Relaxed surfaces of Sb2Mg4O9 (P-3c1)

Miller indices refer to the conventional cell with roughly a = 5.2 Å, c = 14.0 Å. A slab's termination, or an adsorbate's site, needn't be the most stable one. Unless it was free, the lattice is the bulk crystal's, which may come from another functional.

A (0001) slab (8 Mg, 18 O and 4 Sb atoms), relaxed in r2SCAN:
30
Lattice="5.1693 0 0 -2.5847 4.4768 0 0 0 27.7949" pbc="T T F"
Mg 0 2.985 7.688
O 3.484 0.116 8.073
O 0.944 1.402 8.073
O 3.327 2.959 8.073
Sb 0 0 8.958
Mg 2.585 1.492 9.32
O 1.496 0.008 10.397
O 4.414 1.292 10.397
O 1.843 3.177 10.397
Mg 0 2.985 11.312
Sb 0 0 11.882
O 0.755 1.576 12.705
O -1.597 3.034 12.705
O 0.842 4.343 12.705
Mg 2.585 1.492 13.637
Mg 0 2.985 14.157
O 1.743 0.134 15.09
O 4.182 1.442 15.09
O 1.829 2.9 15.09
Sb 0 0 15.913
Mg 2.585 1.492 16.482
O 0.742 1.3 17.398
O -1.83 3.185 17.398
O 1.088 4.469 17.398
Mg 0 2.985 18.475
Sb 0 0 18.837
O -0.742 1.518 19.722
O 1.641 3.075 19.722
O -0.899 4.36 19.722
Mg 2.585 1.492 20.107

A (10-12) slab (24 Mg, 54 O and 12 Sb atoms), relaxed in r2SCAN:
90
Lattice="5.1693 0 0 0 16.5865 0 0 0 26.7753" pbc="T T F"
O 1.57 5.116 7.218
O 1.015 13.409 7.218
Mg 0.016 6.016 7.932
Mg 2.569 14.309 7.932
O 4.278 4.268 8.319
O 3.476 12.562 8.319
O 3.462 6.926 8.497
O 4.292 15.219 8.497
Sb 2.601 5.069 8.777
Sb 5.153 13.362 8.777
Mg 0.058 2.883 9.3
Mg 2.527 11.176 9.3
O 0.714 0.975 9.512
O 1.871 9.268 9.512
O 1.111 6.393 9.586
O 1.474 14.686 9.586
O 1.865 3.508 9.736
O 0.72 11.801 9.736
Sb 2.611 7.635 10.245
Sb 5.143 15.928 10.245
Mg 2.44 1.607 10.352
Mg 0.145 9.9 10.352
O 3.315 5.68 10.696
O 4.439 13.973 10.696
O 4.332 8.268 10.9
O 3.422 16.561 10.9
O 4.143 2.773 10.978
O 3.611 11.066 10.978
Mg 0.002 6.381 11.299
Mg 2.583 14.674 11.299
Mg 2.57 4.087 11.668
Mg 0.015 12.38 11.668
O 1.621 7.599 11.97
O 0.964 15.893 11.97
O 1.738 2.119 12.158
O 0.846 10.412 12.158
O 0.695 4.657 12.281
O 1.89 12.95 12.281
Sb 5.137 2.719 12.64
Sb 2.617 11.012 12.64
Mg 2.568 0.418 12.993
Mg 0.017 8.711 12.993
O 4.399 6.789 13.256
O 3.355 15.082 13.256
O 3.662 3.982 13.388
O 4.092 12.275 13.388
O 4.399 1.175 13.519
O 3.355 9.468 13.519
Mg 2.568 7.546 13.783
Mg 0.017 15.839 13.783
Sb 5.137 5.244 14.136
Sb 2.617 13.537 14.136
O 0.695 3.307 14.494
O 1.89 11.6 14.494
O 1.738 5.844 14.617
O 0.846 14.138 14.617
O 1.621 0.364 14.805
O 0.964 8.657 14.805
Mg 2.57 3.877 15.107
Mg 0.015 12.17 15.107
Mg 0.002 1.582 15.476
Mg 2.583 9.876 15.476
O 4.143 5.19 15.797
O 3.611 13.483 15.797
O 3.422 7.988 15.875
O 4.332 16.282 15.875
O 3.315 2.283 16.079
O 4.439 10.577 16.079
Mg 2.44 6.356 16.423
Mg 0.145 14.649 16.423
Sb 2.611 0.329 16.53
Sb 5.143 8.622 16.53
O 1.865 4.456 17.039
O 0.72 12.749 17.039
O 1.111 1.57 17.189
O 1.474 9.863 17.189
O 0.714 6.988 17.264
O 1.871 15.282 17.264
Mg 0.058 5.08 17.476
Mg 2.527 13.374 17.476
Sb 2.601 2.895 17.998
Sb 5.153 11.188 17.998
O 3.462 1.038 18.278
O 4.292 9.331 18.278
O 4.278 3.695 18.457
O 3.476 11.988 18.457
Mg 0.016 1.947 18.843
Mg 2.569 10.24 18.843
O 1.57 2.848 19.557
O 1.015 11.141 19.557

A (0001) slab (16 Mg, 36 O and 8 Sb atoms), relaxed in r2SCAN with the first 32 atoms held:
60
Lattice="5.1693 0 0 -2.5847 4.4768 0 0 0 41.7572" pbc="T T F"
Mg 2.585 1.492 13.654
Mg 0 2.985 14.141
O 1.748 0.129 15.092
O 4.184 1.449 15.092
O 1.822 2.899 15.092
Sb 0 0 15.909
Mg 2.585 1.492 16.507
O 3.689 0 17.388
O 0.74 1.282 17.388
O -1.845 3.195 17.388
Mg 0 2.985 18.269
Sb 0 0 18.867
O -0.762 1.578 19.684
O 1.599 3.027 19.684
O -0.837 4.348 19.684
Mg 2.585 1.492 20.635
Mg 0 2.985 21.122
O 3.421 0.129 22.074
O 0.985 1.449 22.074
O 3.347 2.899 22.074
Sb 0 0 22.89
Mg 2.585 1.492 23.488
O 1.48 0 24.369
O -0.74 1.282 24.369
O 1.845 3.195 24.369
Mg 0 2.985 25.25
Sb 0 0 25.848
O 0.762 1.578 26.665
O -1.599 3.027 26.665
O 0.837 4.348 26.665
Mg 2.585 1.492 27.616
Mg 0 2.985 28.103
Mg 0 2.985 7.685
O 3.484 0.117 8.072
O 0.944 1.401 8.072
O 3.326 2.959 8.072
Sb 0 0 8.956
Mg 2.585 1.492 9.319
O 1.496 0.007 10.395
O 4.415 1.292 10.395
O 1.843 3.177 10.395
Mg 0 2.985 11.31
Sb 0 0 11.88
O 0.757 1.576 12.705
O -1.599 3.033 12.705
O 0.842 4.345 12.705
O 1.743 0.132 29.053
O 4.183 1.443 29.053
O 1.828 2.901 29.053
Sb 0 0 29.877
Mg 2.585 1.492 30.448
O 0.742 1.299 31.362
O -1.83 3.185 31.362
O 1.088 4.47 31.362
Mg 0 2.985 32.438
Sb 0 0 32.801
O -0.742 1.518 33.686
O 1.641 3.075 33.686
O -0.899 4.36 33.686
Mg 2.585 1.492 34.072
